Relaxed surfaces of MnCa2F6 (P-3m1)

Miller indices refer to the conventional cell with roughly a = 3.8 Å, c = 9.3 Å. A slab's termination, or an adsorbate's site, needn't be the most stable one. Unless it was free, the lattice is the bulk crystal's, which may come from another functional.

A (0001) slab (16 Ca, 48 F and 8 Mn atoms), relaxed in r2SCAN:
72
Lattice="6.5694 0 0 0 7.5847 0 0 0 31.849" pbc="T T F"
F 4.381 0 7.503
F 1.097 1.896 7.503
F 4.381 3.792 7.503
F 1.097 5.689 7.503
Ca 2.192 0 8.326
Ca 5.476 1.897 8.326
Ca 2.192 3.792 8.326
Ca 5.476 5.689 8.326
F 0.002 0.001 9.144
F 3.286 1.895 9.144
F 0.002 3.793 9.144
F 3.286 5.688 9.144
F 5.476 1.898 10.638
F 2.192 3.79 10.638
F 5.476 5.691 10.638
F 2.192 7.582 10.638
Mn 0 0.001 11.322
Mn 3.285 1.895 11.322
Mn 0 3.793 11.322
Mn 3.285 5.688 11.322
F 1.093 1.898 12.001
F 4.378 3.79 12.001
F 1.093 5.691 12.001
F 4.378 7.582 12.001
F 6.568 0.001 13.516
F 3.283 1.895 13.516
F 6.568 3.793 13.516
F 3.283 5.688 13.516
Ca 4.378 0 14.329
Ca 1.093 1.897 14.329
Ca 4.378 3.792 14.329
Ca 1.093 5.689 14.329
F 2.188 0 15.137
F 5.473 1.896 15.137
F 2.188 3.792 15.137
F 5.473 5.689 15.137
F 4.378 0 16.712
F 1.093 1.896 16.712
F 4.378 3.792 16.712
F 1.093 5.689 16.712
Ca 2.188 0 17.52
Ca 5.473 1.897 17.52
Ca 2.188 3.792 17.52
Ca 5.473 5.689 17.52
F 6.568 0.001 18.333
F 3.283 1.895 18.333
F 6.568 3.793 18.333
F 3.283 5.688 18.333
F 5.473 1.898 19.848
F 2.188 3.79 19.848
F 5.473 5.691 19.848
F 2.188 7.582 19.848
Mn 6.566 0.001 20.527
Mn 3.281 1.895 20.527
Mn 6.566 3.793 20.527
Mn 3.281 5.688 20.527
F 1.09 1.898 21.211
F 4.374 3.79 21.211
F 1.09 5.691 21.211
F 4.374 7.582 21.211
F 6.564 0.001 22.705
F 3.28 1.895 22.705
F 6.564 3.793 22.705
F 3.28 5.688 22.705
Ca 4.374 0 23.523
Ca 1.09 1.897 23.523
Ca 4.374 3.792 23.523
Ca 1.09 5.689 23.523
F 2.185 0 24.346
F 5.469 1.896 24.346
F 2.185 3.792 24.346
F 5.469 5.689 24.346

A (01-11) slab (32 Ca, 96 F and 16 Mn atoms), relaxed in r2SCAN:
144
Lattice="7.5847 0 0 0 19.5399 0 0 0 25.9047" pbc="T T F"
F 1.898 7.64 7.479
F 5.691 7.64 7.479
F 3.79 17.41 7.479
F 7.583 17.41 7.479
F 1.893 1.276 7.603
F 5.685 1.276 7.603
F 0.003 4.197 7.575
F 3.795 4.197 7.575
F 0.004 11.046 7.603
F 3.796 11.046 7.603
F 1.893 13.967 7.575
F 5.686 13.967 7.575
Ca 1.899 5.39 8.315
Ca 5.691 5.39 8.315
Ca 0.002 8.774 8.252
Ca 3.795 8.774 8.252
Ca 3.79 15.16 8.315
Ca 7.582 15.16 8.315
Ca 1.894 18.544 8.252
Ca 5.686 18.544 8.252
Mn 0 2.231 8.44
Mn 3.792 2.231 8.44
Mn 1.896 12.001 8.44
Mn 5.688 12.001 8.44
F 3.79 0.124 9.05
F 7.583 0.124 9.05
F 0.002 6.516 9.062
F 3.794 6.516 9.062
F 1.898 9.894 9.05
F 5.691 9.894 9.05
F 1.895 16.286 9.062
F 5.687 16.286 9.062
F 1.901 3.262 9.227
F 5.694 3.262 9.227
F 3.787 13.032 9.227
F 7.58 13.032 9.227
F 3.79 2.282 10.64
F 7.583 2.282 10.64
F 0.002 8.743 10.587
F 3.794 8.743 10.587
F 1.898 12.052 10.64
F 5.69 12.052 10.64
F 1.895 18.513 10.587
F 5.687 18.513 10.587
F 1.896 5.411 10.661
F 5.688 5.411 10.661
F 0 15.181 10.661
F 3.792 15.181 10.661
Ca 3.791 0.092 11.385
Ca 7.583 0.092 11.385
Mn 1.896 3.319 11.435
Mn 5.689 3.319 11.435
Ca 0 6.523 11.407
Ca 3.793 6.523 11.407
Ca 1.898 9.862 11.385
Ca 5.69 9.862 11.385
Mn 0 13.089 11.435
Mn 3.792 13.089 11.435
Ca 1.896 16.293 11.407
Ca 5.688 16.293 11.407
F 1.895 1.229 12.156
F 5.687 1.229 12.156
F 3.79 4.323 12.206
F 7.582 4.323 12.206
F 1.897 7.649 12.182
F 5.689 7.649 12.182
F 0.001 10.999 12.156
F 3.794 10.999 12.156
F 1.898 14.092 12.206
F 5.691 14.092 12.206
F 3.791 17.419 12.182
F 7.584 17.419 12.182
F 3.791 0.074 13.723
F 7.584 0.074 13.723
F 1.898 3.4 13.699
F 5.691 3.4 13.699
F 0.001 6.494 13.749
F 3.794 6.494 13.749
F 1.897 9.844 13.723
F 5.689 9.844 13.723
F 3.79 13.17 13.699
F 7.582 13.17 13.699
F 1.895 16.264 13.749
F 5.687 16.264 13.749
Ca 1.896 1.199 14.498
Ca 5.688 1.199 14.498
Mn 0 4.403 14.47
Mn 3.792 4.403 14.47
Ca 1.898 7.631 14.52
Ca 5.69 7.631 14.52
Ca 0 10.969 14.498
Ca 3.793 10.969 14.498
Mn 1.896 14.173 14.47
Mn 5.689 14.173 14.47
Ca 3.791 17.401 14.52
Ca 7.583 17.401 14.52
F 0 2.311 15.244
F 3.792 2.311 15.244
F 1.896 12.081 15.244
F 5.688 12.081 15.244
F 1.898 5.441 15.265
F 5.69 5.441 15.265
F 0.002 8.749 15.318
F 3.794 8.749 15.318
F 3.79 15.211 15.265
F 7.583 15.211 15.265
F 1.895 18.519 15.318
F 5.687 18.519 15.318
F 3.787 4.46 16.678
F 7.58 4.46 16.678
F 1.901 14.23 16.678
F 5.694 14.23 16.678
F 1.895 1.207 16.842
F 5.687 1.207 16.842
F 0.002 10.977 16.842
F 3.794 10.977 16.842
F 1.898 7.598 16.855
F 5.691 7.598 16.855
F 3.79 17.368 16.855
F 7.583 17.368 16.855
Mn 1.896 5.491 17.465
Mn 5.688 5.491 17.465
Mn 0 15.261 17.465
Mn 3.792 15.261 17.465
Ca 3.79 2.332 17.59
Ca 7.582 2.332 17.59
Ca 1.899 12.102 17.59
Ca 5.691 12.102 17.59
Ca 0.002 8.718 17.653
Ca 3.795 8.718 17.653
Ca 1.894 18.488 17.653
Ca 5.686 18.488 17.653
F 1.893 3.525 18.329
F 5.686 3.525 18.329
F 0.004 6.447 18.302
F 3.796 6.447 18.302
F 0.003 13.295 18.329
F 3.795 13.295 18.329
F 1.893 16.217 18.302
F 5.685 16.217 18.302
F 3.79 0.083 18.426
F 7.583 0.083 18.426
F 1.898 9.853 18.426
F 5.691 9.853 18.426

A (01-12) slab (16 Ca, 48 F and 8 Mn atoms), relaxed in r2SCAN:
72
Lattice="7.5847 0 0 3.7923 11.3048 0 0 0 25.5913" pbc="T T F"
F 3.793 5.342 7.579
F 7.585 5.342 7.579
Ca 5.688 6.668 8.071
Ca 9.48 6.668 8.071
F 3.792 7.937 8.205
F 7.584 7.937 8.205
F 1.896 2.72 8.373
F 5.688 2.72 8.373
Mn 3.792 3.801 8.998
Mn 7.584 3.801 8.998
F 3.792 10.876 9.105
F 7.585 10.876 9.105
F 1.899 5 9.51
F 5.691 5 9.51
Ca 1.896 0.772 9.612
Ca 5.689 0.772 9.612
F 3.792 2.052 10.147
F 7.584 2.052 10.147
F 5.687 7.539 10.152
F 9.479 7.539 10.152
Ca 3.792 8.885 10.39
Ca 7.584 8.885 10.39
F 5.689 10.136 10.9
F 9.481 10.136 10.9
F 3.789 4.532 11.122
F 7.582 4.532 11.122
Mn 5.686 5.729 11.595
Mn 9.479 5.729 11.595
F 1.896 1.356 11.883
F 5.688 1.356 11.883
F 3.789 6.952 11.928
F 7.582 6.952 11.928
Ca 3.791 2.635 12.424
Ca 7.584 2.635 12.424
F 3.794 9.451 12.707
F 7.586 9.451 12.707
F 1.894 3.904 12.885
F 5.687 3.904 12.885
Ca 5.69 10.72 13.167
Ca 9.482 10.72 13.167
F 3.793 0.694 13.708
F 7.585 0.694 13.708
F 5.691 6.403 13.664
F 9.484 6.403 13.664
Mn 3.795 7.626 13.996
Mn 7.587 7.626 13.996
F 5.692 8.823 14.47
F 9.484 8.823 14.47
F 3.792 3.219 14.692
F 7.584 3.219 14.692
Ca 1.897 4.47 15.202
Ca 5.689 4.47 15.202
F 3.794 5.815 15.439
F 7.586 5.815 15.439
F 5.689 11.303 15.444
F 9.481 11.303 15.444
Ca 3.792 1.278 15.98
Ca 7.585 1.278 15.98
F 3.79 8.355 16.081
F 7.582 8.355 16.081
F 1.896 2.479 16.486
F 5.688 2.479 16.486
Mn 5.689 9.553 16.593
Mn 9.481 9.553 16.593
F 3.793 10.635 17.218
F 7.585 10.635 17.218
F 1.897 5.418 17.386
F 5.689 5.418 17.386
Ca 3.793 6.687 17.52
Ca 7.585 6.687 17.52
F 5.688 8.013 18.012
F 9.48 8.013 18.012

A (10-10) slab (16 Ca, 48 F and 8 Mn atoms), relaxed in r2SCAN:
72
Lattice="7.5847 0 0 3.7923 9.2024 0 0 0 29.2534" pbc="T T F"
F 3.79 5.922 7.53
F 7.582 5.922 7.53
Ca 5.686 6.534 8.443
Ca 9.479 6.534 8.443
F 5.685 8.784 8.688
F 9.478 8.784 8.688
F 3.794 2.159 9.721
F 7.586 2.159 9.721
F 3.79 7.209 9.817
F 7.582 7.209 9.817
Mn 3.792 0.076 9.854
Mn 7.584 0.076 9.854
F 5.687 5.242 10.411
F 9.48 5.242 10.411
Ca 1.897 2.953 10.806
Ca 5.689 2.953 10.806
F 1.901 0.663 10.958
F 5.693 0.663 10.958
Ca 3.791 6.127 11.789
Ca 7.584 6.127 11.789
F 3.792 3.812 11.878
F 7.584 3.812 11.878
F 3.791 8.537 12.114
F 7.584 8.537 12.114
F 5.688 6.816 12.813
F 9.48 6.816 12.813
F 1.895 2.225 13.013
F 5.687 2.225 13.013
Mn 5.687 9.182 13.033
Mn 9.479 9.182 13.033
F 3.792 5.373 14.046
F 7.585 5.373 14.046
Ca 3.792 3.041 14.135
Ca 7.584 3.041 14.135
F 3.789 0.784 14.254
F 7.581 0.784 14.254
F 5.692 8.41 15
F 9.484 8.41 15
Ca 5.689 6.153 15.118
Ca 9.481 6.153 15.118
F 1.896 3.821 15.207
F 5.689 3.821 15.207
Mn 3.794 0.012 16.221
Mn 7.586 0.012 16.221
F 3.794 6.969 16.24
F 7.586 6.969 16.24
F 3.793 2.378 16.44
F 7.586 2.378 16.44
F 1.897 0.657 17.139
F 5.69 0.657 17.139
F 5.689 5.382 17.376
F 9.482 5.382 17.376
Ca 1.897 3.067 17.464
Ca 5.689 3.067 17.464
F 3.787 8.531 18.296
F 7.58 8.531 18.296
Ca 3.792 6.241 18.448
Ca 7.584 6.241 18.448
F 3.794 3.952 18.842
F 7.586 3.952 18.842
F 1.899 1.985 19.437
F 5.691 1.985 19.437
Mn 5.689 9.118 19.399
Mn 9.481 9.118 19.399
F 5.687 7.035 19.533
F 9.479 7.035 19.533
F 3.796 0.41 20.565
F 7.588 0.41 20.565
Ca 3.794 2.66 20.81
Ca 7.587 2.66 20.81
F 1.899 3.272 21.723
F 5.691 3.272 21.723
